Relaxed surfaces of CuCd2InSe4 (Cm)

Miller indices refer to the conventional cell with roughly a = 15.8 Å, b = 4.3 Å, c = 7.4 Å, beta = 117.8°. A slab's termination, or an adsorbate's site, needn't be the most stable one. Unless it was free, the lattice is the bulk crystal's, which may come from another functional.

A (010) slab (10 Cd, 5 Cu, 5 In and 20 Se atoms), relaxed in r2SCAN+rVV10:
40
Lattice="7.2462 0 0 -0.0049 13.8106 0 0 0 22.7682" pbc="T T F"
Se 0.124 11.373 6.849
Se 0.019 4.417 6.961
Se 4.834 0.652 7.121
Se 4.454 7.832 7.078
Cd 5.187 10.309 7.508
Cd 5.125 3.105 7.68
In 6.563 6.692 7.827
Cu 6.869 13.456 7.799
Cd 0.945 10.512 9.139
In 3.5 0.103 9.249
Cd 1.213 3.457 9.166
Se 3.606 4.551 9.21
Cu 3.839 6.975 9.221
Se 1.002 0.833 9.324
Se 1.235 7.752 9.263
Se 3.499 11.275 9.266
Cu 7.237 0.062 11.384
Se 4.899 0.86 11.384
Cd 4.643 3.527 11.384
Se 7.207 4.39 11.384
In 7.135 7.01 11.384
Se 4.626 7.733 11.384
Cd 4.819 10.397 11.384
Se 7.202 11.432 11.384
Se 1.002 0.833 13.445
In 3.5 0.103 13.519
Cu 3.839 6.975 13.547
Se 1.235 7.752 13.505
Se 3.499 11.275 13.502
Cd 1.213 3.457 13.603
Se 3.606 4.551 13.559
Cd 0.945 10.512 13.629
In 6.563 6.692 14.941
Cu 6.869 13.456 14.969
Cd 5.125 3.105 15.088
Cd 5.187 10.309 15.26
Se 4.834 0.652 15.647
Se 4.454 7.832 15.69
Se 0.019 4.417 15.807
Se 0.124 11.373 15.92

A (010) slab with Se2 beyond the crystal's formula (20 Cd, 10 Cu, 10 In and 42 Se atoms), relaxed in r2SCAN+rVV10:
82
Lattice="14.4923 0 0 -7.2511 13.8106 0 0 0 26.9623" pbc="T T F"
Se 4.567 1.953 7.839
Se 3.73 3.897 8.936
Se -3.448 11.366 8.915
Se 10.94 4.437 8.971
Se 7.998 0.831 9.14
Se 1.091 7.462 9.116
Se 3.642 11.277 9.059
Se 0.891 0.633 9.231
Se 8.526 7.681 9.188
In 3.432 0.107 9.327
Cd 8.775 3.278 9.543
Cd 1.36 3.095 9.642
Cd 1.514 9.941 9.735
Cd 8.876 10.183 9.718
Cu 10.488 6.543 9.886
In 2.862 13.54 9.946
Cu 3.063 7.408 10.19
Cd 11.78 3.527 11.235
Cd -2.434 10.419 11.183
Cu 7.42 0.028 11.33
Se 12.093 0.788 11.331
Se 7.13 4.324 11.327
In 7.259 6.944 11.272
In -0.182 6.963 11.343
Cd 4.879 10.406 11.26
Se 0.022 11.38 11.292
Se 7.268 11.419 11.327
Cu 0.093 0.038 11.378
Cd 4.639 3.353 11.383
Se -0.141 4.327 11.361
Se -2.639 7.751 11.405
Se 4.909 0.701 11.489
Se 4.783 7.771 11.585
In 10.775 0.092 13.481
Se 0.933 0.79 13.481
Se 8.27 0.792 13.481
Cd 1.179 3.412 13.481
Cd 8.449 3.463 13.481
Se 3.554 4.485 13.481
Se 10.838 4.501 13.481
Cu 3.536 6.905 13.481
Cu -3.605 6.952 13.481
Se 1.244 7.708 13.481
Se 8.53 7.673 13.481
Cd 8.259 10.338 13.481
Cd 1.046 10.402 13.481
Se -3.663 11.158 13.481
Se 3.598 11.272 13.481
In -3.848 13.761 13.481
Se 4.783 7.771 15.377
Se 4.909 0.701 15.473
Cu 0.093 0.038 15.585
Cu 7.42 0.028 15.632
Se 12.093 0.788 15.632
Cd 4.639 3.353 15.579
Se -0.141 4.327 15.601
Se 7.13 4.324 15.635
In -0.182 6.963 15.619
Se -2.639 7.751 15.557
Se 7.268 11.419 15.635
Cd 11.78 3.527 15.727
In 7.259 6.944 15.691
Cd 4.879 10.406 15.702
Se 0.022 11.38 15.67
Cd -2.434 10.419 15.78
Cu 3.063 7.408 16.773
In 2.862 13.54 17.016
Cu 10.488 6.543 17.076
Cd 1.514 9.941 17.227
Cd 8.876 10.183 17.244
Cd 1.36 3.095 17.32
Cd 8.775 3.278 17.42
In 3.432 0.107 17.635
Se 0.891 0.633 17.731
Se 7.998 0.831 17.822
Se 1.091 7.462 17.846
Se 8.526 7.681 17.774
Se 3.642 11.277 17.904
Se 3.73 3.897 18.026
Se 10.94 4.437 17.992
Se -3.448 11.366 18.047
Se 4.567 1.953 19.123

A (010) slab with Se2 beyond the crystal's formula (10 Cd, 5 Cu, 5 In and 22 Se atoms), relaxed in r2SCAN+rVV10:
42
Lattice="7.2462 0 0 -0.0049 13.8106 0 0 0 26.9623" pbc="T T F"
Se 4.533 1.923 7.836
Se 3.632 3.833 8.937
Se 3.833 11.3 8.892
Se 1.137 7.615 9.066
Se 0.86 0.487 9.195
In 3.412 0.05 9.306
Cd 1.259 2.95 9.582
Cd 1.645 10.149 9.672
Cu 3.098 7.507 10.146
Cd 4.871 10.489 11.189
Se 7.094 4.284 11.318
In 7.201 6.909 11.256
Se 0.079 11.351 11.331
Cd 4.575 3.296 11.369
Cu 0.072 13.803 11.381
Se 4.885 0.655 11.466
Se 4.784 7.811 11.592
Se 0.937 0.763 13.481
Cd 1.168 3.387 13.481
Se 3.552 4.46 13.481
Cu 3.578 6.88 13.481
Se 1.258 7.596 13.481
Cd 1.054 10.276 13.481
Se 3.603 11.146 13.481
In 3.388 13.757 13.481
Se 4.784 7.811 15.37
Se 4.885 0.655 15.496
Cd 4.575 3.296 15.593
Se 7.094 4.284 15.644
Se 0.079 11.351 15.632
Cu 0.072 13.803 15.581
In 7.201 6.909 15.706
Cd 4.871 10.489 15.773
Cu 3.098 7.507 16.816
Cd 1.645 10.149 17.29
Cd 1.259 2.95 17.38
In 3.412 0.05 17.656
Se 0.86 0.487 17.767
Se 1.137 7.615 17.896
Se 3.632 3.833 18.025
Se 3.833 11.3 18.07
Se 4.533 1.923 19.126

A (010) slab with Cd4In2Se10 beyond the crystal's formula (20 Cd, 8 Cu, 10 In and 42 Se atoms), relaxed in r2SCAN+rVV10:
80
Lattice="14.4923 0 0 -7.2511 13.8106 0 0 0 26.9623" pbc="T T F"
Se 4.535 1.919 7.816
Se 3.753 3.881 8.908
Se -3.466 11.372 8.937
Se 10.99 4.515 9.028
Se 1.094 7.492 9.139
Se 3.613 11.271 9.079
Se 8.029 0.915 9.176
Se 0.906 0.658 9.341
Se 8.482 7.739 9.308
In 3.444 0.113 9.359
Cd 8.815 3.356 9.617
Cd 1.389 3.146 9.672
Cd 1.474 9.903 9.696
Cd 8.854 10.253 9.769
Cu 10.442 6.597 9.935
In 2.842 13.514 9.955
Cd -2.416 10.44 11.192
Cu 7.426 0.03 11.334
Se 12.066 0.805 11.34
Cd 11.824 3.529 11.276
Se 7.126 4.405 11.334
In -0.109 7.014 11.286
Se 4.559 7.63 11.326
Cd 4.785 10.234 11.269
Se 0.029 11.402 11.294
Se 7.148 11.393 11.344
Cd 4.656 3.399 11.376
Se -0.129 4.356 11.38
In 7.062 7.062 11.352
Cu -7.219 13.794 11.439
Se 4.931 0.735 11.495
Se -2.63 7.759 11.461
In 10.763 0.06 13.481
Se 0.962 0.81 13.481
Se 8.276 0.813 13.481
Cd 1.212 3.465 13.481
Cd 8.391 3.492 13.481
Se 3.584 4.541 13.481
Se 10.799 4.513 13.481
Cu -3.628 6.961 13.481
Cu 3.724 7.047 13.481
Se 1.257 7.709 13.481
Se 8.495 7.714 13.481
Cd 1.035 10.385 13.481
Cd 8.24 10.372 13.481
Se -3.684 11.175 13.481
Se 3.589 11.254 13.481
In -3.812 13.779 13.481
Se 4.931 0.735 15.467
Se -2.63 7.759 15.501
Cu -7.219 13.794 15.523
Cu 7.426 0.03 15.629
Se 12.066 0.805 15.622
Cd 4.656 3.399 15.586
Se -0.129 4.356 15.583
Se 7.126 4.405 15.629
In 7.062 7.062 15.61
Se 4.559 7.63 15.637
Se 7.148 11.393 15.618
Cd 11.824 3.529 15.686
In -0.109 7.014 15.676
Cd 4.785 10.234 15.694
Se 0.029 11.402 15.668
Cd -2.416 10.44 15.77
Cu 10.442 6.597 17.027
In 2.842 13.514 17.007
Cd 8.854 10.253 17.193
Cd 1.389 3.146 17.291
Cd 8.815 3.356 17.345
Cd 1.474 9.903 17.266
In 3.444 0.113 17.603
Se 0.906 0.658 17.621
Se 8.482 7.739 17.654
Se 8.029 0.915 17.786
Se 1.094 7.492 17.824
Se 10.99 4.515 17.935
Se 3.613 11.271 17.884
Se -3.466 11.372 18.026
Se 3.753 3.881 18.055
Se 4.535 1.919 19.146

A (010) slab with Cd2Se2 beyond the crystal's formula (22 Cd, 10 Cu, 10 In and 42 Se atoms), relaxed in r2SCAN+rVV10:
84
Lattice="14.4923 0 0 -7.2511 13.8106 0 0 0 26.9623" pbc="T T F"
Se 4.928 0.647 7.177
Cd 4.443 2.89 7.944
Se 10.97 4.469 8.959
Se -3.508 11.101 8.952
Se 1.006 7.612 9.129
Se 3.641 11.301 9.066
Se 1.085 0.76 9.242
Se 8.082 0.85 9.153
Se 8.417 7.583 9.191
In -3.719 13.66 9.204
Se 3.545 4.774 9.301
Cd 8.834 3.3 9.585
Cd 1.49 3.218 9.731
Cd 1.46 10.053 9.753
Cd 8.773 10.058 9.764
Cu 10.44 6.557 9.889
In 2.973 13.601 9.927
Cu 3.06 7.187 10.06
Cd 11.79 3.569 11.236
Cd -2.44 10.364 11.245
Cu 0.192 0.086 11.34
Cu 7.375 0.107 11.329
Se 12.169 0.833 11.347
Se 7.123 4.335 11.326
In -0.202 7.022 11.35
In 7.147 6.97 11.313
Cd 4.868 10.448 11.28
Se -0.042 11.462 11.312
Se 7.258 11.469 11.309
Se 4.894 0.782 11.382
Cd 4.623 3.445 11.402
Se -0.157 4.384 11.373
Se -2.685 7.724 11.434
Se 4.685 7.822 11.539
In 3.47 0.042 13.481
In 10.799 0.144 13.481
Se 0.982 0.825 13.481
Se 8.281 0.808 13.481
Cd 1.146 3.453 13.481
Cd 8.421 3.458 13.481
Se 10.801 4.494 13.481
Se 3.515 4.55 13.481
Cu 10.808 6.931 13.481
Cu 3.517 6.976 13.481
Se 8.477 7.726 13.481
Se 1.216 7.78 13.481
Cd 8.255 10.416 13.481
Cd 1.011 10.474 13.481
Se -3.67 11.242 13.481
Se 3.574 11.326 13.481
Se 4.685 7.822 15.424
Se -2.685 7.724 15.529
Cu 0.192 0.086 15.623
Cu 7.375 0.107 15.633
Se 4.894 0.782 15.58
Se 12.169 0.833 15.616
Cd 4.623 3.445 15.56
Se 7.123 4.335 15.637
Se -0.157 4.384 15.59
In -0.202 7.022 15.612
In 7.147 6.97 15.649
Cd 11.79 3.569 15.726
Cd -2.44 10.364 15.717
Cd 4.868 10.448 15.683
Se -0.042 11.462 15.65
Se 7.258 11.469 15.653
Cu 3.06 7.187 16.903
In 2.973 13.601 17.036
Cu 10.44 6.557 17.074
Cd 1.49 3.218 17.231
Cd 1.46 10.053 17.209
Cd 8.773 10.058 17.198
Cd 8.834 3.3 17.377
Se 1.085 0.76 17.72
Se 3.545 4.774 17.662
Se 8.082 0.85 17.809
Se 1.006 7.612 17.834
Se 8.417 7.583 17.771
In -3.719 13.66 17.758
Se 3.641 11.301 17.897
Se 10.97 4.469 18.003
Se -3.508 11.101 18.01
Cd 4.443 2.89 19.018
Se 4.928 0.647 19.785

A (010) slab with Cd4In2Se8 beyond the crystal's formula (20 Cd, 8 Cu, 10 In and 40 Se atoms), relaxed in r2SCAN+rVV10:
78
Lattice="14.4923 0 0 -7.2511 13.8106 0 0 0 22.7682" pbc="T T F"
Se 0.154 9.842 6.747
Se 0.126 4.71 6.853
Se 4.689 0.609 7.015
Se 7.237 4.419 6.979
Se 7.378 11.491 6.952
Se 4.406 7.899 7.103
Se 12.125 0.94 7.224
Se -2.927 7.534 7.17
In -0.359 7.256 7.432
Cd -2.298 10.047 7.535
Cd 5.124 3.006 7.576
Cd 12.495 3.471 7.647
Cd 5.211 10.334 7.567
Cu 6.813 13.575 7.839
In 6.434 6.636 7.89
Cd 1.202 3.627 9.04
In 3.515 0.148 9.182
In 10.68 0.222 9.243
Se 8.176 0.777 9.236
Cd 8.401 3.381 9.178
Se 3.683 4.495 9.19
Cu 3.837 6.923 9.242
Se 8.41 7.762 9.245
Cd 1.017 10.252 9.223
Cd 8.213 10.49 9.196
Se 3.457 11.369 9.22
Se 10.769 4.528 9.262
Cu -3.614 6.933 9.341
Se -3.726 11.288 9.284
Se 1.002 0.924 9.357
Se 1.346 7.561 9.458
Cu 0.015 0.123 11.384
Cu 7.363 0.122 11.384
Se 4.893 0.801 11.384
Se 12.114 0.822 11.384
Cd 4.671 3.474 11.384
Cd 11.841 3.466 11.384
Se -0.067 4.202 11.384
Se 7.203 4.405 11.384
In -0.199 6.788 11.384
In 7.115 7.024 11.384
Se -2.655 7.716 11.384
Se 4.634 7.778 11.384
Cd -2.372 10.383 11.384
Cd 4.723 10.471 11.384
Se 0.018 11.416 11.384
Se 7.152 11.479 11.384
Se 1.346 7.561 13.31
Se 1.002 0.924 13.411
Cu -3.614 6.933 13.428
In 10.68 0.222 13.526
Se 8.176 0.777 13.532
Se 10.769 4.528 13.506
Cu 3.837 6.923 13.526
Se 8.41 7.762 13.523
Cd 1.017 10.252 13.545
Se -3.726 11.288 13.485
Se 3.457 11.369 13.548
In 3.515 0.148 13.586
Cd 8.401 3.381 13.59
Se 3.683 4.495 13.578
Cd 8.213 10.49 13.572
Cd 1.202 3.627 13.729
In 6.434 6.636 14.878
Cu 6.813 13.575 14.93
Cd 12.495 3.471 15.121
Cd 5.124 3.006 15.192
Cd -2.298 10.047 15.233
Cd 5.211 10.334 15.201
In -0.359 7.256 15.336
Se 12.125 0.94 15.544
Se -2.927 7.534 15.599
Se 4.406 7.899 15.665
Se 4.689 0.609 15.753
Se 7.237 4.419 15.789
Se 7.378 11.491 15.816
Se 0.126 4.71 15.915
Se 0.154 9.842 16.022

A (010) slab with Cd4In2Se12 beyond the crystal's formula (20 Cd, 8 Cu, 10 In and 44 Se atoms), relaxed in r2SCAN+rVV10:
82
Lattice="14.4923 0 0 -7.2511 13.8106 0 0 0 26.9623" pbc="T T F"
Se 4.507 1.875 7.83
Se 11.747 1.884 7.843
Se 3.658 3.818 8.903
Se 10.901 3.832 8.917
Se -3.44 11.309 8.921
Se 3.8 11.308 8.926
Se 1.271 7.627 9.13
Se 8.36 7.633 9.149
In 3.418 0.041 9.345
In 10.654 0.028 9.344
Se 8.111 0.547 9.337
Se 0.873 0.524 9.354
Cd 1.299 3.015 9.647
Cd 8.538 3.029 9.653
Cd 1.622 10.087 9.66
Cd 8.869 10.154 9.706
Cu 10.324 7.539 10.227
In 0.037 6.996 11.204
Cd 4.791 10.281 11.183
Cd -2.387 10.465 11.203
Se -0.16 4.344 11.322
Se 7.084 4.369 11.324
In 7.046 7.042 11.318
Se 4.567 7.647 11.338
Se 0.061 11.344 11.34
Se 7.214 11.31 11.329
Cd 4.588 3.377 11.364
Cd 11.836 3.356 11.366
Se 4.879 0.712 11.488
Se 12.116 0.702 11.489
Cu 0.013 13.75 11.474
Cu 7.234 13.726 11.479
Se -2.432 7.812 11.615
Se 0.954 0.816 13.481
Se 8.226 0.815 13.481
Cd 1.148 3.488 13.481
Cd 8.36 3.479 13.481
Se 3.55 4.518 13.481
Se 10.776 4.483 13.481
Cu 10.813 6.904 13.481
Cu 3.751 7.015 13.481
Se 1.293 7.602 13.481
Se 8.486 7.639 13.481
Cd 1.064 10.251 13.481
Cd 8.273 10.309 13.481
Se 3.607 11.122 13.481
Se -3.677 11.171 13.481
In 3.406 13.71 13.481
In -3.852 13.767 13.481
Se -2.432 7.812 15.347
Se 4.879 0.712 15.474
Se 12.116 0.702 15.473
Cu 0.013 13.75 15.488
Cu 7.234 13.726 15.483
Cd 4.588 3.377 15.598
Cd 11.836 3.356 15.596
Se -0.16 4.344 15.641
Se 7.084 4.369 15.638
In 7.046 7.042 15.644
Se 4.567 7.647 15.624
Se 0.061 11.344 15.623
Se 7.214 11.31 15.633
In 0.037 6.996 15.758
Cd 4.791 10.281 15.779
Cd -2.387 10.465 15.76
Cu 10.324 7.539 16.736
Cd 1.299 3.015 17.315
Cd 8.538 3.029 17.309
Cd 1.622 10.087 17.302
Cd 8.869 10.154 17.256
In 3.418 0.041 17.618
In 10.654 0.028 17.618
Se 0.873 0.524 17.608
Se 8.111 0.547 17.625
Se 1.271 7.627 17.832
Se 8.36 7.633 17.814
Se 10.901 3.832 18.045
Se -3.44 11.309 18.042
Se 3.8 11.308 18.036
Se 3.658 3.818 18.06
Se 4.507 1.875 19.132
Se 11.747 1.884 19.119

A (010) slab with Cd2In2Se6 beyond the crystal's formula (22 Cd, 10 Cu, 12 In and 46 Se atoms), relaxed in r2SCAN+rVV10:
90
Lattice="14.4923 0 0 -7.2511 13.8106 0 0 0 26.9623" pbc="T T F"
Se -0.024 4.471 6.98
Se 12.036 0.689 7.133
Cd 12.361 3.088 7.711
Se -2.469 8.378 7.814
In -0.703 6.694 7.905
Se 3.797 4.377 8.916
Se 3.677 11.145 8.938
Se 0.739 0.946 9.143
Cd 1.376 3.537 9.112
Se -3.692 11.4 9.071
Se 10.837 4.582 9.237
Se 8.498 7.605 9.212
In 3.49 13.76 9.17
Se 8.246 0.696 9.288
Cu -3.613 7.045 9.389
Se 1.329 7.6 9.443
Cd 8.748 3.15 9.679
Cd 8.649 10.087 9.729
Cd 1.442 10.24 9.74
Cu 3.391 6.416 9.923
In -4.406 13.684 9.951
Cd 4.512 3.544 11.233
Cd -2.522 10.343 11.2
Cd 4.76 10.39 11.211
Cu 0.101 0.133 11.304
Se -0.051 4.335 11.327
Se 7.1 4.334 11.344
In 7.162 6.956 11.299
Se -0.148 11.431 11.338
Se 7.156 11.476 11.317
Cu 7.327 0.046 11.375
Se 4.855 0.831 11.364
Se 12.11 0.771 11.388
Cd 11.927 3.443 11.37
Se 4.66 7.719 11.426
In -0.143 6.929 11.523
Se -2.634 7.697 11.523
In 10.7 0.043 13.481
In 3.524 0.061 13.481
Se 1.011 0.77 13.481
Se 8.195 0.794 13.481
Cd 1.215 3.406 13.481
Cd 8.366 3.441 13.481
Se 3.574 4.495 13.481
Se 10.77 4.464 13.481
Cu 3.713 6.916 13.481
Cu 10.773 6.886 13.481
Se 1.365 7.776 13.481
Se 8.468 7.761 13.481
Cd 0.975 10.464 13.481
Cd 8.213 10.463 13.481
Se -3.7 11.244 13.481
Se 3.538 11.228 13.481
In -0.143 6.929 15.439
Se -2.634 7.697 15.439
Se 4.66 7.719 15.537
Cu 7.327 0.046 15.587
Se 4.855 0.831 15.598
Se 12.11 0.771 15.574
Cd 11.927 3.443 15.592
Se -0.051 4.335 15.635
Se 7.1 4.334 15.618
Se -0.148 11.431 15.624
Se 7.156 11.476 15.646
Cu 0.101 0.133 15.658
Cd 4.512 3.544 15.729
In 7.162 6.956 15.663
Cd -2.522 10.343 15.763
Cd 4.76 10.39 15.751
Cu 3.391 6.416 17.039
In -4.406 13.684 17.011
Cd 8.649 10.087 17.233
Cd 1.442 10.24 17.222
Cd 8.748 3.15 17.283
Se 1.329 7.6 17.519
Cu -3.613 7.045 17.574
Se 8.246 0.696 17.674
Se 10.837 4.582 17.725
Se 0.739 0.946 17.82
Se 8.498 7.605 17.75
In 3.49 13.76 17.793
Cd 1.376 3.537 17.85
Se -3.692 11.4 17.891
Se 3.797 4.377 18.046
Se 3.677 11.145 18.024
In -0.703 6.694 19.057
Se -2.469 8.378 19.148
Cd 12.361 3.088 19.252
Se 12.036 0.689 19.829
Se -0.024 4.471 19.982

A (010) slab with Cd2Se2 beyond the crystal's formula (12 Cd, 5 Cu, 5 In and 22 Se atoms), relaxed in r2SCAN+rVV10:
44
Lattice="7.2462 0 0 -0.0049 13.8106 0 0 0 26.9623" pbc="T T F"
Se 4.959 0.639 7.173
Cd 4.464 2.878 7.942
Se 3.738 11.093 8.947
Se 1.006 7.66 9.116
Se 1.098 0.732 9.242
In 3.545 13.665 9.191
Se 3.543 4.768 9.291
Cd 1.53 3.169 9.743
Cd 1.493 10.131 9.747
Cu 3.056 7.162 10.028
Cu 0.115 0.147 11.34
Se 7.095 4.377 11.346
In 7.095 7.014 11.319
Cd 4.834 10.472 11.252
Se 7.23 11.502 11.314
Se 4.932 0.793 11.362
Cd 4.602 3.438 11.401
Se 4.642 7.826 11.541
In 3.508 0.096 13.481
Se 1.013 0.82 13.481
Cd 1.139 3.434 13.481
Se 3.499 4.549 13.481
Cu 3.498 6.97 13.481
Se 1.197 7.773 13.481
Cd 1.002 10.486 13.481
Se 3.571 11.289 13.481
Se 4.642 7.826 15.421
Cu 0.115 0.147 15.622
Se 4.932 0.793 15.601
Cd 4.602 3.438 15.561
Se 7.095 4.377 15.617
In 7.095 7.014 15.643
Se 7.23 11.502 15.649
Cd 4.834 10.472 15.71
Cu 3.056 7.162 16.935
Cd 1.53 3.169 17.219
Cd 1.493 10.131 17.215
Se 1.098 0.732 17.72
Se 3.543 4.768 17.672
Se 1.006 7.66 17.846
In 3.545 13.665 17.771
Se 3.738 11.093 18.016
Cd 4.464 2.878 19.02
Se 4.959 0.639 19.789

A (010) slab with Cd2Cu2Se8 beyond the crystal's formula (22 Cd, 12 Cu, 10 In and 48 Se atoms), relaxed in r2SCAN+rVV10:
92
Lattice="14.4923 0 0 -7.2511 13.8106 0 0 0 29.0594" pbc="T T F"
Se 5.409 1.63 8.274
Se -3.448 11.346 8.951
Se 7.446 0.751 9.142
Se 10.781 4.362 9.111
Se 3.604 4.858 9.183
Se 8.576 7.654 9.244
Se 1.2 0.868 9.446
In 3.658 0.063 9.527
Cd 8.677 3.021 9.575
Se 1.143 8.15 9.579
Cd 1.609 3.381 9.73
Cd 8.929 10.154 9.828
Cu 10.497 6.476 10.049
Cu 2.961 6.935 10.087
Cd -2.201 10.444 11.115
Se 0.234 11.309 11.061
Se 12.081 0.713 11.166
Cd 4.644 3.476 11.164
Cd 11.801 3.325 11.295
In 7.243 6.834 11.262
Se 7.211 11.476 11.268
Cu -0.069 0.174 11.388
Se 7.165 4.239 11.411
Se -0.202 4.38 11.359
In -0.167 6.996 11.431
Cu -0.13 13.702 11.385
Se -2.662 7.776 11.534
Se 4.72 7.563 11.572
Cd 5.094 10.116 11.734
Se 4.855 0.817 11.763
In 10.824 0.045 13.282
Se -3.692 11.167 13.342
Se 8.266 0.653 13.398
Se 3.532 4.404 13.434
Se 8.498 7.678 13.429
Cd 0.904 10.385 13.365
Se 3.483 11.223 13.429
Se 0.895 0.774 13.521
Cd 1.11 3.438 13.468
Se 10.782 4.439 13.485
Cu 3.504 6.815 13.546
Cd 8.256 10.376 13.466
Cd 8.427 3.309 13.575
Cu 10.884 6.868 13.557
Se 1.216 7.706 13.591
In -3.908 13.754 13.667
In 6.964 6.849 15.393
Se 12.088 0.8 15.468
Se 4.515 7.68 15.539
Cd -2.444 10.214 15.485
Cu 7.125 13.72 15.514
Cu 0.012 13.773 15.502
Se 4.878 0.772 15.63
Cd 4.636 3.471 15.593
Se -0.137 4.318 15.63
Cd 4.731 10.343 15.591
Se -0.09 11.345 15.575
Se 7.152 11.309 15.626
Cd 11.776 3.48 15.695
Se 7.179 4.262 15.718
Se -2.606 7.558 15.661
In -0.047 6.95 15.777
Cd 1.474 3.211 17.325
Se 8.475 7.722 17.296
Se 1.099 0.658 17.487
Se 8.209 0.871 17.526
In 10.705 0.091 17.629
Se -3.707 11.144 17.648
Cu 10.742 6.797 17.674
Cu 3.552 7.08 17.672
Se 3.419 11.285 17.701
Se 3.591 4.571 17.791
Cd 0.929 10.23 17.765
In -3.629 13.739 17.798
Cd 8.671 3.538 17.945
Se 1.21 7.619 17.893
Cd 8.265 10.381 17.895
Se 11.106 4.404 17.999
Cu 13.833 0.03 18.972
Cu -0.375 13.382 19.01
Cd 5.308 3.249 19.231
Cd 5.229 10.286 19.329
Se 12.014 1.245 19.481
In 7.279 6.968 19.533
Cd -2.195 9.927 19.484
Se 4.82 7.773 19.613
Se 4.955 0.749 19.815
Se -3.426 7.657 19.918
Se -0.091 11.267 19.948
Se 7.224 11.764 19.876
Se 7.424 4.441 20.108
Se 9.029 8.536 20.785

A (010) slab with Cd4In2Se6 beyond the crystal's formula (24 Cd, 10 Cu, 12 In and 46 Se atoms), relaxed in r2SCAN+rVV10:
92
Lattice="14.4923 0 0 -7.2511 13.8106 0 0 0 24.8653" pbc="T T F"
Se 0.215 9.691 6.638
Se 0.088 4.695 6.892
Se 7.358 11.514 6.86
Se 7.027 4.193 7.113
Se 12.174 0.972 7.179
Se 4.379 7.845 7.164
Se -2.911 7.534 7.412
In -0.339 7.202 7.545
Cd 5.268 10.259 7.534
Cd -2.193 10.027 7.555
Cd 12.462 3.482 7.779
Cu 6.868 13.597 7.822
Cd 5.067 2.653 7.941
In 6.301 6.458 8.053
In 3.683 0.448 8.916
Cd 8.348 10.493 9.029
Cd 1.175 3.637 9.077
Cd 1.116 10.241 9.06
Se -3.634 11.523 9.079
In 10.726 0.197 9.153
Se 8.213 0.744 9.195
Cd 8.431 3.339 9.24
Se 3.529 11.349 9.193
Se 1.081 0.951 9.309
Se 3.648 4.501 9.298
Cu 3.799 6.92 9.335
Se 8.307 7.708 9.306
Se 10.754 4.495 9.448
Cu 10.697 6.908 9.516
Se 1.338 7.587 9.591
Se -0.043 11.434 11.109
Se 7.201 11.449 11.209
Cu 0.037 0.067 11.284
Cu 7.302 0.068 11.3
Se 12.122 0.801 11.332
Se 4.947 0.874 11.338
Cd -2.455 10.449 11.27
Cd 4.809 10.396 11.349
Se -0.143 4.298 11.365
Se 7.182 4.401 11.417
Cd 4.647 3.535 11.525
In -0.241 6.894 11.539
Se 4.61 7.74 11.477
Se -2.693 7.783 11.47
Cd 11.814 3.443 11.606
In 7.097 7.017 11.558
In 3.477 0.112 13.307
Cd 0.943 10.349 13.259
Cd 8.267 10.44 13.34
In 3.38 13.8 13.327
Se 0.989 0.835 13.388
Se 8.178 0.878 13.395
Se -3.69 11.306 13.448
Cd 1.188 3.491 13.516
Se 1.25 7.706 13.533
Se 8.567 7.779 13.527
Se 3.478 11.203 13.5
Cd 8.416 3.544 13.595
Cu -3.57 6.973 13.565
Cu 3.658 6.972 13.581
Se 3.58 4.544 13.656
Se 10.828 4.528 13.757
Cu 7.076 0.003 15.349
Se 12.21 0.682 15.274
Se -0.117 11.4 15.418
Cu 0.178 0.015 15.53
Se 4.686 0.803 15.56
Se 4.702 7.856 15.557
Cd -2.441 10.245 15.625
Se 7.268 11.406 15.567
Se -0.092 4.444 15.672
In -0.145 7.102 15.712
Se -2.659 7.649 15.67
Cd 11.988 3.336 15.805
Cd 4.727 3.587 15.836
Se 7.237 4.617 15.787
Cd 4.796 10.543 15.788
In 7.304 7.354 15.949
In -4.571 13.364 16.813
Cd 8.688 9.558 16.924
Cu 3.247 6.691 17.043
Cd 1.59 10.388 17.087
In 10.533 0.296 17.32
Cd 8.679 3.121 17.311
Cd 1.648 3.354 17.332
Se 7.961 0.629 17.454
Se 0.758 0.94 17.702
Se 1.303 7.878 17.687
Se -3.845 11.098 17.752
Se 3.737 4.609 18.005
Se 3.709 11.6 17.974
Se 11.087 2.786 18.227

A (010) slab with Cd4In2Se8 beyond the crystal's formula (12 Cd, 4 Cu, 6 In and 24 Se atoms), relaxed in r2SCAN+rVV10:
46
Lattice="7.2462 0 0 -0.0049 13.8106 0 0 0 24.8653" pbc="T T F"
Se 0.177 9.645 6.652
Se 0.114 4.717 6.921
Se 4.89 1.011 7.009
In 6.904 7.174 7.629
Se 4.328 7.511 7.589
Cd 5.045 10.029 7.606
Cd 5.204 3.447 7.667
In 3.464 0.373 8.964
Cd 1.114 10.298 9.03
Cd 1.15 3.55 9.073
Se 3.517 11.449 9.111
Se 0.953 0.911 9.16
Se 3.576 4.452 9.459
Cu 3.556 6.822 9.712
Se 1.239 7.665 9.721
Se 7.177 11.464 11.085
Cu 7.243 0.107 11.172
Se 4.857 0.818 11.22
Cd 4.768 10.464 11.293
Se 7.109 4.312 11.397
Se 4.563 7.802 11.627
Cd 4.587 3.443 11.655
In 6.985 6.887 11.68
Se 0.942 0.897 13.238
Cd 0.961 10.349 13.21
In 3.36 13.792 13.185
Se 3.484 11.217 13.469
Cd 1.147 3.558 13.572
Se 1.231 7.723 13.646
Cu 3.618 7.012 13.693
Se 3.556 4.559 13.78
Se 4.864 0.76 15.145
Cu 7.176 13.727 15.153
Se 7.196 11.357 15.406
Se 4.574 7.816 15.705
Cd 4.74 3.392 15.835
Se 7.143 4.543 15.754
Cd 4.77 10.455 15.792
In 7.084 7.278 15.901
In 3.283 0.269 17.236
Cd 1.578 10.353 17.199
Se 0.708 0.606 17.276
Cd 1.425 3.124 17.259
Se 1.265 7.916 17.856
Se 3.734 11.622 17.944
Se 3.803 2.739 18.213
